Relaxed structures from a DFT study of these cases:
- an O vacancy with added H near the interface of amorphous Al2O3 on amorphous InGaZnO4
- an O vacancy near the interface of amorphous Al2O3 on amorphous InGaZnO4

They can include metastable forms and reference structures, such as a clean host or a free molecule. Learned potentials proposed many of the starting structures, and made any amorphous part.

A periodic cell (Al52Ga20HIn20O157Zn20, charge +2, net moment 1 μB), relaxed in HSE06:
270
Lattice="11 0 0 0 11 0 0 0 25.6374" pbc="T T T"
O 0.264 9.926 0.199
Ga 8.281 3.724 0.323
O 7.573 9.488 0.259
O 5.557 7.169 0.37
In 2.565 3.953 0.474
Zn 6.913 0.26 0.671
Zn 3.578 0.561 0.664
Ga 5.665 5.332 1.014
O 8.908 5.328 1.041
In 3.521 7.516 1.078
O 1.363 7.725 1.106
In 9.416 9.095 1.065
O 5.963 3.284 1.157
In 10.913 6.136 1.151
O 3.818 5.393 1.282
O 3.106 2.236 1.622
O 9.106 2.67 1.617
Zn 0.006 2.886 1.622
O 3.333 9.824 1.566
O 0.423 0.957 1.711
Zn 1.454 9.682 1.809
O 0.894 4.495 2.179
O 5.795 0.333 2.31
O 9.645 7.529 2.514
O 8.801 10.594 2.473
Ga 5.816 2.153 2.55
O 6.35 5.656 2.796
Zn 8.4 5.813 2.907
O 4.295 7.724 3.049
Ga 10.371 0.315 3.065
Ga 2.859 2.045 3.419
Zn 8.856 2.879 3.519
O 0.393 9.732 3.474
In 4.257 9.906 3.451
O 1.062 6.738 3.705
O 7.16 2.079 3.813
O 4.608 2.709 3.857
Zn 4.99 4.722 3.942
Ga 1.349 4.894 3.959
Ga 10.733 7.984 3.953
O 2.897 0.372 4.117
In 7.37 10.936 4.13
O 9.268 4.588 4.237
O 1.65 3.027 4.341
Zn 2.879 7.143 4.258
In 5.999 7.368 4.301
O 6.009 9.423 4.394
O 10.117 1.472 4.47
O 3.209 5.21 4.559
O 7.871 6.944 5.019
Zn 1.596 10.201 5.015
O 2.967 8.856 5.118
Ga 5.715 2.439 5.48
O 6.159 4.251 5.497
O 8.724 10.076 5.495
Zn 0.142 2.955 5.656
O 10.612 8.132 5.75
O 6.579 0.912 5.944
O 0.847 4.913 5.875
In 8.221 5.043 5.936
O 5.056 6.87 6.14
In 2.79 4.054 6.356
In 9.755 0.546 6.458
O 4.146 2.341 6.565
In 8.63 8.252 6.58
Zn 0.26 6.543 6.704
O 0.794 10.742 6.713
In 3.84 8.313 6.928
O 9.751 2.596 7.033
Zn 2.748 0.952 7.095
O 1.501 2.535 7.164
O 4.161 10.413 7.313
Zn 5.618 5.403 7.38
O 9.37 6.33 7.364
O 1.714 7.695 7.609
In 6.343 10.855 7.678
O 7.423 4.436 7.766
O 7.056 8.865 7.864
Ga 0.787 9.3 7.888
O 3.977 4.503 8.005
O 8.428 0.433 8.132
In 8.092 2.561 8.474
Ga 4.402 2.723 8.527
O 6.079 1.892 8.646
O 10.118 9.062 8.682
In 0.25 3.012 8.783
Zn 8.555 5.509 8.995
O 4.174 8.329 9.017
O 3.301 1.2 9.113
Ga 3.843 10.232 9.195
O 5.906 6.088 9.306
O 1.94 9.797 9.31
O 9.441 3.789 9.614
Zn 2.257 7.621 9.581
In 6.263 8.114 9.637
O 10.913 1.148 9.655
O 5.607 10.424 9.899
In 9.343 10.886 9.946
O 1.689 3.859 10.001
Zn 1.628 0.524 10.131
Ga 9.981 7.891 10.176
O 8.341 7.007 10.261
O 4.542 3.405 10.365
Ga 4.693 5.262 10.387
O 0.506 6.944 10.428
Zn 6.122 1.38 10.57
O 8.089 1.475 10.602
O 3.201 6.403 10.789
Ga 2.887 2.963 11.161
O 9.713 9.366 11.338
In 1.246 5.309 11.562
O 2.2 1.366 11.742
In 9.247 2.816 11.657
O 3.317 9.326 11.699
O 5.859 8.408 11.863
Zn 7.554 6.178 11.977
Ga 4.199 7.47 11.999
Zn 5.015 10.316 12.046
O 5.405 5.879 12.091
O 10.973 3.694 12.201
O 5.261 1.227 12.259
O 8.097 4.405 12.426
O 2.866 4.206 12.494
O 10.197 1.119 12.892
Ga 1.018 1.28 13.129
Ga 9.732 8.909 13.131
Ga 2.199 9.139 13.145
O 8.24 7.73 13.221
Zn 4.404 4.718 13.434
O 0.516 8.271 13.42
O 3.27 7.593 13.584
O 0.7 5.572 13.669
Ga 6.614 8.412 13.687
Ga 5.956 1.879 13.797
Al 0.077 3.97 13.944
O 5.987 10.114 13.94
O 7.784 2.086 13.952
O 1.614 10.701 13.966
O 5.883 3.71 14.131
Al 7.781 3.953 14.103
O 1.085 2.589 14.392
Al 0.688 6.962 14.653
O 9.45 9.88 14.664
In 9.373 1.025 14.843
O 9.535 3.825 14.839
O 7.465 5.503 15.039
O 5.733 7.645 15.216
O 3.458 9.485 15.25
O 4.16 5.692 15.329
Al 4.959 10.477 15.296
O 5.086 1.257 15.368
Al 3.73 7.524 15.371
O 10.217 7.177 15.59
O 2.039 6.834 15.742
Al 1.976 10.416 15.723
Al 5.839 5.515 15.838
O 3.122 3.409 15.962
Al 8.64 6.437 16.048
Al 9.875 8.895 16.101
Al 1.469 2.544 16.164
Al 2.524 5.09 16.163
O 2.283 0.985 16.359
O 0.758 4.289 16.358
O 8.215 8.188 16.41
O 0.545 9.567 16.395
O 10.628 1.891 16.523
Al 4.585 2.622 16.502
Al 9.931 3.607 16.666
O 5.761 3.958 16.832
O 5.532 9.766 16.808
Al 6.506 8.163 16.892
O 8.14 2.752 17.114
O 8.94 5.098 17.188
O 6.638 6.308 17.329
O 4.004 7.654 17.338
Al 8.242 1.126 17.632
Al 7.326 4.229 17.621
H 6.355 10.794 17.553
O 2.752 10.122 17.74
O 2.626 5.258 17.933
Al 4.227 9.275 17.947
O 4.343 1.746 18.042
O 1.614 2.562 18.149
Al 2.603 0.971 18.227
Al 1.031 9.531 18.152
O 6.894 0.206 18.268
O 10.324 3.495 18.526
Al 2.848 6.886 18.485
Al 1.17 4.339 18.554
O 1.428 7.895 18.631
O 10.236 9.075 18.563
Al 10.962 1.822 18.713
O 6.65 8.423 18.671
O 0.907 0.204 18.837
O 9.43 0.827 18.834
O 0.108 5.736 18.871
Al 7.194 6.75 19.095
Al 9.463 5.023 19.224
O 7.5 4.651 19.32
O 8.927 6.808 19.281
Al 10.688 7.401 19.273
O 4.576 9.505 19.64
Al 4.857 1.589 19.73
Al 9.513 10.27 19.668
Al 6.388 9.834 19.839
O 3.234 0.823 20.079
O 3.566 6.753 20.11
O 1.869 4.272 20.334
O 6.046 6.342 20.372
O 0.458 1.918 20.497
O 5.88 2.868 20.476
O 8.035 9.991 20.461
Al 0.977 0.21 20.738
O 5.873 0.464 20.653
O 1.897 9.65 20.748
Al 6.196 4.614 20.782
O 9.766 4.719 20.959
O 0.024 7.447 21.012
Al 3.588 10.182 21.01
Al 2.93 5.457 21.104
O 10.414 10.436 21.12
Al 4.982 7.497 21.217
Al 1.302 3.041 21.472
O 6.206 8.806 21.491
O 4.362 4.584 21.701
Al 6.678 1.694 21.763
Al 0.035 5.777 21.824
Al 1.552 8.151 21.765
O 3.576 8.498 22.005
Al 7.637 9.628 22.135
O 8.287 2.402 22.223
O 1.814 6.331 22.157
O 7.176 4.866 22.305
Al 8.868 4.252 22.418
O 1.073 0.389 22.536
O 2.677 2.473 22.5
O 0.469 4.029 22.641
O 3.938 10.998 22.673
O 7.051 0.145 22.949
Al 4.151 3.33 22.909
Al 10.614 10.255 22.891
O 5.103 6.772 23.028
O 9.07 9.1 23.026
O 5.601 2.317 23.093
O 9.756 5.947 23.099
Al 2.516 0.865 23.283
O 0.728 8.831 23.276
Al 6.513 5.858 23.619
Al 4.125 8.138 23.64
Al 5.406 10.991 23.686
Al 8.734 1.768 23.838
Al 9.265 7.475 23.77
O 7.538 7.223 24.147
O 10.027 0.579 24.152
O 9.331 3.563 24.197
O 5.376 9.273 24.244
Al 0.108 3.951 24.33
O 4.074 3.498 24.662
O 2.821 8.058 24.754
O 2.184 0.545 24.941
Al 5.742 2.716 24.998
O 6.554 4.678 24.982
Al 1.018 8.392 25.01
O 7.524 2.019 25.14
O 5.23 0.882 25.224
O 0.99 5.161 25.222
O 10.236 7.667 25.242
Al 6.553 8.306 25.16
O 0.618 2.591 25.328
Al 0.472 0.759 25.474

A periodic cell (Al52Ga20HIn20O157Zn20, charge +1), relaxed in HSE06:
270
Lattice="11 0 0 0 11 0 0 0 25.6374" pbc="T T T"
O 7.587 9.468 0.213
O 0.264 9.905 0.228
Ga 8.31 3.755 0.301
In 2.593 3.949 0.487
O 5.697 7.196 0.634
Zn 6.927 0.232 0.658
Zn 3.546 0.541 0.655
In 9.41 9.069 1.049
Ga 5.692 5.312 1.066
O 8.987 5.328 1.076
In 10.959 6.13 1.145
In 3.576 7.516 1.067
O 1.39 7.708 1.117
O 5.851 3.225 1.168
O 3.841 5.395 1.286
O 3.063 2.203 1.629
O 9.083 2.684 1.614
Zn 10.993 2.882 1.612
O 3.334 9.813 1.583
O 0.39 0.952 1.722
Zn 1.456 9.639 1.825
O 0.921 4.471 2.182
O 5.816 0.284 2.325
O 9.648 7.534 2.524
O 8.796 10.565 2.48
Ga 5.807 2.107 2.561
O 6.376 5.572 2.859
Zn 8.439 5.799 2.925
Ga 10.362 0.292 3.077
O 4.28 7.702 3.078
Ga 2.846 2.014 3.427
Zn 8.839 2.861 3.516
O 0.398 9.72 3.491
In 4.263 9.879 3.463
O 1.046 6.71 3.72
O 7.151 2.053 3.825
O 4.598 2.665 3.874
Zn 4.989 4.673 3.974
Ga 1.346 4.867 3.966
Ga 10.73 7.975 3.961
O 2.902 0.346 4.139
In 7.367 10.9 4.126
O 9.284 4.55 4.267
Zn 2.863 7.118 4.261
In 6 7.326 4.291
O 1.648 3.001 4.363
O 6.01 9.383 4.417
O 10.105 1.45 4.484
O 3.206 5.184 4.568
O 7.877 6.91 5.02
Zn 1.594 10.181 5.031
O 2.952 8.826 5.138
Ga 5.71 2.397 5.491
O 6.156 4.206 5.534
O 8.723 10.057 5.506
Zn 0.122 2.941 5.659
O 10.61 8.114 5.761
O 6.572 0.869 5.947
O 0.843 4.891 5.887
In 8.216 5.011 5.952
O 5.066 6.838 6.146
In 2.783 4.02 6.357
In 9.745 0.531 6.476
O 4.139 2.31 6.575
In 8.624 8.226 6.575
Zn 0.257 6.522 6.711
O 0.785 10.721 6.725
In 3.849 8.285 6.929
O 9.736 2.588 7.047
Zn 2.749 0.922 7.1
O 1.492 2.512 7.177
O 4.162 10.381 7.324
Zn 5.614 5.378 7.397
O 9.368 6.311 7.374
O 1.705 7.667 7.622
In 6.345 10.826 7.685
O 7.424 4.429 7.795
O 7.056 8.832 7.857
Ga 0.779 9.276 7.898
O 3.967 4.48 8.005
O 8.422 0.421 8.155
In 8.092 2.556 8.506
Ga 4.399 2.706 8.534
O 6.077 1.881 8.649
O 10.118 9.058 8.709
In 0.24 3.016 8.784
Zn 8.559 5.511 9.015
O 4.177 8.293 9.018
O 3.317 1.173 9.108
Ga 3.847 10.19 9.211
O 5.904 6.071 9.326
O 1.94 9.778 9.308
O 10.918 1.142 9.633
O 9.449 3.797 9.641
Zn 2.252 7.584 9.582
In 6.27 8.099 9.641
O 5.633 10.384 9.88
O 1.656 3.869 10.026
In 9.347 10.9 9.978
Zn 1.64 0.528 10.085
Ga 9.976 7.904 10.211
O 8.333 7.015 10.281
O 4.524 3.401 10.373
Ga 4.691 5.255 10.414
O 0.495 6.942 10.447
Zn 6.129 1.345 10.556
O 8.092 1.503 10.607
O 3.2 6.396 10.806
Ga 2.87 2.983 11.174
O 9.691 9.38 11.365
In 1.197 5.296 11.598
O 3.336 9.327 11.64
O 2.186 1.373 11.703
In 9.24 2.835 11.707
O 5.87 8.406 11.9
Zn 7.559 6.204 12.006
Ga 4.209 7.459 12.009
O 5.399 5.878 12.115
Zn 5.027 10.29 12.076
O 5.273 1.188 12.235
O 10.948 3.702 12.306
O 8.06 4.42 12.434
O 2.853 4.214 12.514
O 10.16 1.055 12.842
Ga 0.974 1.274 13.057
Ga 2.184 9.152 13.061
Ga 9.731 8.982 13.18
O 8.263 7.769 13.261
O 0.506 8.31 13.389
Zn 4.401 4.703 13.465
O 3.264 7.658 13.577
O 0.676 5.627 13.66
Ga 6.63 8.43 13.727
Ga 5.98 1.831 13.77
O 7.801 2.073 13.945
O 1.654 10.712 13.892
O 6.028 10.134 13.983
O 5.87 3.655 14.101
Al 0.101 4.014 14.092
Al 7.733 3.964 14.111
O 1.033 2.514 14.355
Al 0.676 7.023 14.638
O 9.508 9.936 14.735
O 9.461 3.815 14.849
In 9.39 1.063 14.855
O 7.441 5.551 15.028
O 5.745 7.654 15.245
O 5.101 1.289 15.346
O 4.145 5.746 15.291
O 3.515 9.535 15.272
Al 3.717 7.587 15.366
Al 5.034 10.511 15.375
O 10.238 7.226 15.616
Al 2.019 10.462 15.638
O 2.027 6.885 15.726
O 3.098 3.448 15.836
Al 5.827 5.704 15.858
Al 8.65 6.479 16.014
Al 1.454 2.556 16.1
O 0.699 4.301 16.059
Al 2.477 5.11 16.063
Al 9.908 8.94 16.211
O 2.276 1.011 16.323
O 0.62 9.601 16.337
H 8.178 0.313 16.355
Al 4.605 2.738 16.385
O 8.234 8.22 16.39
O 10.584 1.899 16.485
Al 9.845 3.592 16.661
O 5.748 4.094 16.775
Al 6.573 8.258 16.948
O 5.577 9.77 16.867
O 8.072 2.783 17.197
O 8.922 5.139 17.174
O 3.96 7.678 17.311
O 6.639 6.408 17.365
Al 7.291 4.305 17.613
Al 7.93 1.148 17.784
O 2.523 5.248 17.836
O 2.806 10.195 17.769
O 4.328 1.942 17.926
Al 4.241 9.291 17.932
O 1.571 2.606 18.06
Al 1.076 9.603 18.075
Al 2.674 1.076 18.171
Al 2.747 6.889 18.363
O 10.187 9.112 18.408
O 10.332 3.527 18.483
O 6.535 0.535 18.647
Al 10.914 1.808 18.635
Al 1.172 4.328 18.634
O 1.391 7.969 18.586
O 6.757 8.501 18.729
O 0.889 0.216 18.811
O 9.356 0.83 18.761
O 0.125 5.762 18.855
Al 7.214 6.78 19.14
Al 9.467 5.063 19.202
O 7.485 4.749 19.314
O 8.958 6.852 19.305
Al 10.709 7.443 19.251
Al 5.158 1.52 19.466
Al 9.512 10.296 19.615
O 4.587 9.343 19.684
Al 6.416 9.969 19.814
O 3.374 0.912 19.899
O 3.486 6.745 19.959
O 1.883 4.267 20.338
O 0.477 1.923 20.429
O 6.014 2.814 20.449
O 5.975 6.391 20.358
O 8.039 10.159 20.497
Al 0.996 0.205 20.705
Al 6.168 4.628 20.797
Al 4.88 7.764 20.781
O 2.097 9.772 20.839
O 5.607 0.364 20.873
O 9.784 4.725 20.926
O 0.124 7.489 20.975
O 10.486 10.334 21.038
Al 3.78 10.491 20.954
Al 2.964 5.484 21.069
Al 1.308 3.014 21.468
O 6.238 8.79 21.469
O 4.386 4.571 21.637
Al 6.622 1.676 21.817
Al 0.065 5.798 21.798
Al 1.68 8.184 21.764
O 3.626 8.251 22.015
O 1.829 6.294 22.146
Al 7.624 9.629 22.135
O 8.284 2.354 22.242
O 7.205 4.859 22.303
Al 8.896 4.212 22.387
O 1.004 0.473 22.51
O 2.691 2.466 22.499
O 0.434 3.983 22.624
O 3.882 10.954 22.749
Al 10.624 10.238 22.848
Al 4.153 3.362 22.913
O 7.012 0.114 22.998
O 9.086 9.082 22.979
O 5.621 2.396 23.12
O 9.793 5.952 23.068
Al 2.468 0.857 23.295
O 0.782 8.861 23.263
O 5.053 6.465 23.579
Al 4.157 7.923 23.642
Al 6.595 5.765 23.709
Al 5.368 10.848 23.724
Al 9.292 7.468 23.756
Al 8.715 1.731 23.861
O 10.005 0.531 24.157
O 9.324 3.552 24.197
O 7.595 7.172 24.185
O 5.372 9.143 24.242
Al 0.112 3.92 24.321
O 4.072 3.475 24.676
O 2.837 8.05 24.766
O 2.14 0.522 24.948
Al 5.727 2.649 25.018
Al 1.048 8.396 25.004
O 6.699 4.619 25.1
O 5.206 0.817 25.216
O 7.515 1.963 25.169
O 1.01 5.119 25.216
O 10.279 7.659 25.218
Al 6.563 8.224 25.184
O 0.576 2.558 25.326
Al 0.435 0.733 25.486

A periodic cell (Al52Ga20In20O158Zn20), relaxed in r2SCAN:
270
Lattice="11 0 0 0 11 0 0 0 25.6374" pbc="T T T"
O 7.594 9.469 0.202
O 0.294 9.909 0.225
Ga 8.298 3.765 0.312
In 2.574 3.938 0.498
O 5.685 7.152 0.596
Zn 3.575 0.526 0.702
Zn 7.035 0.253 0.75
In 9.43 9.084 1.045
Ga 5.695 5.279 1.075
O 8.967 5.349 1.062
In 3.576 7.5 1.094
O 1.398 7.716 1.132
O 5.878 3.224 1.172
In 10.959 6.139 1.183
O 3.841 5.37 1.315
O 3.108 2.196 1.638
O 9.097 2.674 1.586
Zn 10.998 2.892 1.65
O 3.352 9.793 1.593
O 0.411 0.968 1.728
Zn 1.472 9.642 1.842
O 0.958 4.469 2.159
O 5.823 0.29 2.357
O 8.759 10.645 2.383
O 9.649 7.552 2.522
Ga 5.79 2.125 2.583
O 6.397 5.547 2.846
Zn 8.443 5.84 2.933
Ga 10.338 0.308 3.056
O 4.298 7.681 3.093
Ga 2.839 2.025 3.433
Zn 8.848 2.896 3.491
O 0.378 9.74 3.471
In 4.27 9.87 3.499
O 1.035 6.712 3.693
O 7.161 2.107 3.821
O 4.583 2.699 3.895
Zn 4.98 4.712 3.964
Ga 1.341 4.869 3.965
Ga 10.727 7.991 3.973
In 7.347 10.927 4.113
O 2.918 0.367 4.165
O 9.386 4.574 4.205
O 1.616 3.006 4.331
Zn 2.851 7.129 4.266
In 6.03 7.313 4.315
O 10.098 1.493 4.437
O 6.018 9.376 4.47
O 3.205 5.203 4.587
O 7.953 6.911 4.956
Zn 1.589 10.204 5.01
O 2.948 8.84 5.124
O 8.777 10.063 5.395
Ga 5.692 2.444 5.502
O 6.162 4.245 5.529
Zn 0.129 2.968 5.63
O 10.7 8.175 5.779
O 6.492 0.875 5.905
O 0.856 4.905 5.889
In 8.286 4.997 5.906
O 5.087 6.809 6.177
In 9.768 0.563 6.403
In 2.799 4.112 6.432
O 4.136 2.406 6.645
In 8.665 8.268 6.56
Zn 0.295 6.532 6.706
O 0.832 10.78 6.714
In 3.856 8.273 6.935
O 9.714 2.667 6.987
Zn 2.73 0.914 7.072
O 1.515 2.547 7.165
O 9.416 6.313 7.305
Zn 5.672 5.367 7.37
O 4.127 10.373 7.358
O 1.748 7.638 7.595
In 6.281 10.82 7.646
O 7.41 4.497 7.781
O 7.02 8.834 7.782
Ga 0.77 9.242 7.779
O 8.367 0.466 8.027
O 4.007 4.564 8.185
In 8.043 2.589 8.417
O 10.062 9.017 8.515
Ga 4.344 2.651 8.61
O 6.038 1.872 8.672
In 0.234 3.076 8.725
Zn 8.61 5.583 8.922
O 4.191 8.248 9.046
O 3.253 1.121 9.106
O 1.876 9.722 9.297
Ga 3.815 10.145 9.275
O 5.949 6.016 9.536
O 9.437 3.893 9.556
Zn 2.178 7.629 9.584
In 6.316 8.142 9.627
O 10.842 1.239 9.665
In 9.295 10.895 9.802
O 5.628 10.359 9.935
Zn 1.543 0.509 9.986
O 1.63 3.891 10.059
Ga 4.389 5.203 10.135
Ga 9.934 7.893 10.075
O 8.277 7.055 10.188
O 4.396 3.34 10.441
O 0.421 6.903 10.355
Zn 6.136 1.324 10.568
O 8.098 1.537 10.553
O 3.059 6.387 10.796
O 9.797 9.405 11.151
Ga 2.756 2.952 11.263
Zn 7.03 5.801 11.373
In 9.176 3.021 11.487
In 1.133 5.331 11.581
O 3.441 9.273 11.594
O 2.116 1.284 11.661
O 5.175 5.699 12.042
Ga 4.272 7.37 11.978
O 6.004 8.257 11.985
Zn 5.115 10.242 12.087
O 5.282 1.177 12.241
O 10.942 3.505 12.307
O 8.057 4.538 12.344
O 2.658 4.113 12.691
Ga 9.995 9.393 12.976
Ga 1.079 1.056 13.105
Ga 2.344 9.115 13.075
O 10.354 0.242 13.188
Zn 4.347 4.585 13.448
O 0.591 8.444 13.423
O 0.442 5.692 13.587
O 3.352 7.603 13.556
O 8.586 8.562 13.73
Ga 6.039 1.803 13.764
O 7.901 2.078 13.793
Ga 6.785 8.497 13.751
O 1.98 10.695 13.944
O 5.941 3.656 14.036
Al 0.154 3.989 14.04
Al 7.777 4.013 14.02
O 5.994 10.151 13.974
O 0.842 2.311 14.385
Al 0.606 7.082 14.633
In 9.594 1.338 14.814
O 9.518 3.741 14.792
O 7.54 5.568 14.994
O 5.811 7.615 15.219
O 5.075 1.275 15.31
O 4.197 5.687 15.319
O 3.561 9.431 15.344
Al 3.768 7.53 15.352
Al 5.058 10.485 15.406
O 2.038 6.819 15.622
O 10.275 7.354 15.74
Al 2.096 10.394 15.715
O 3.127 3.39 15.838
Al 5.903 5.633 15.821
O 0.751 4.271 15.937
Al 2.525 5.082 16.044
Al 8.714 6.527 16.029
Al 1.495 2.51 16.124
O 9.01 10.802 16.197
O 0.583 9.657 16.338
O 2.321 0.976 16.365
Al 4.634 2.644 16.447
O 8.213 8.202 16.49
Al 9.776 9.12 16.489
O 10.706 1.941 16.614
Al 9.958 3.648 16.64
O 5.847 3.974 16.726
O 8.314 2.719 16.944
O 5.548 9.67 16.884
Al 6.537 8.184 16.951
O 8.97 5.129 17.146
O 3.933 7.609 17.337
Al 8.389 1.005 17.392
O 6.614 6.348 17.353
O 6.663 0.793 17.502
Al 7.399 4.118 17.553
O 2.495 5.222 17.823
O 2.802 10.145 17.791
O 4.265 1.946 18.027
Al 4.235 9.221 17.963
O 1.613 2.61 18.107
Al 1.065 9.594 18.085
Al 2.65 1.041 18.221
Al 2.72 6.852 18.392
O 10.372 3.547 18.502
O 10.153 9.128 18.457
O 1.356 7.948 18.58
Al 10.942 1.823 18.657
Al 1.204 4.307 18.705
O 0.899 0.212 18.822
O 6.226 0.35 18.803
O 9.359 0.86 18.831
O 6.72 8.409 18.757
O 0.153 5.744 18.934
Al 7.194 6.683 19.093
Al 9.477 5.024 19.23
O 7.526 4.614 19.26
O 8.941 6.799 19.305
Al 10.688 7.42 19.279
Al 5.01 1.479 19.597
O 4.542 9.224 19.731
Al 9.473 10.323 19.678
Al 6.362 9.794 19.895
O 3.288 0.828 19.998
O 3.458 6.685 19.995
O 5.964 6.279 20.319
O 1.906 4.22 20.384
O 0.472 1.913 20.456
O 5.988 2.729 20.491
O 7.993 10.128 20.526
Al 1.013 0.194 20.723
Al 6.164 4.54 20.793
Al 4.873 7.652 20.811
O 2.034 9.703 20.84
O 5.556 0.263 20.94
O 9.776 4.685 20.955
O 0.084 7.47 21.009
Al 3.74 10.343 21.039
Al 2.962 5.437 21.124
O 10.469 10.358 21.074
Al 1.313 2.975 21.516
O 6.26 8.672 21.488
O 4.39 4.512 21.648
Al 0.051 5.768 21.828
Al 1.646 8.155 21.789
Al 6.621 1.585 21.851
O 3.629 8.286 22.017
O 1.822 6.285 22.17
Al 7.617 9.571 22.177
O 8.278 2.3 22.259
O 7.196 4.814 22.291
Al 8.876 4.162 22.402
O 1.026 0.458 22.53
O 2.705 2.437 22.528
O 0.456 3.979 22.647
O 3.866 10.897 22.814
Al 4.168 3.325 22.943
Al 10.63 10.234 22.881
O 7.003 0.055 23.027
O 9.098 9.059 23
O 5.62 2.335 23.144
O 9.784 5.923 23.096
Al 2.481 0.841 23.338
O 0.786 8.853 23.28
O 5.04 6.447 23.46
Al 4.158 7.911 23.646
Al 6.581 5.75 23.686
Al 9.289 7.442 23.781
Al 5.364 10.823 23.787
Al 8.733 1.719 23.891
O 10.024 0.525 24.18
O 9.325 3.533 24.194
O 7.579 7.159 24.173
Al 0.107 3.944 24.344
O 5.375 9.108 24.255
O 4.085 3.466 24.697
O 2.839 8.017 24.765
O 2.161 0.533 24.992
Al 5.734 2.618 25.041
Al 1.058 8.382 25.021
O 6.693 4.598 25.068
O 7.523 1.938 25.184
O 1.005 5.162 25.209
O 10.286 7.653 25.227
Al 6.576 8.214 25.206
O 5.22 0.799 25.264
O 0.598 2.579 25.337
Al 0.457 0.744 25.515
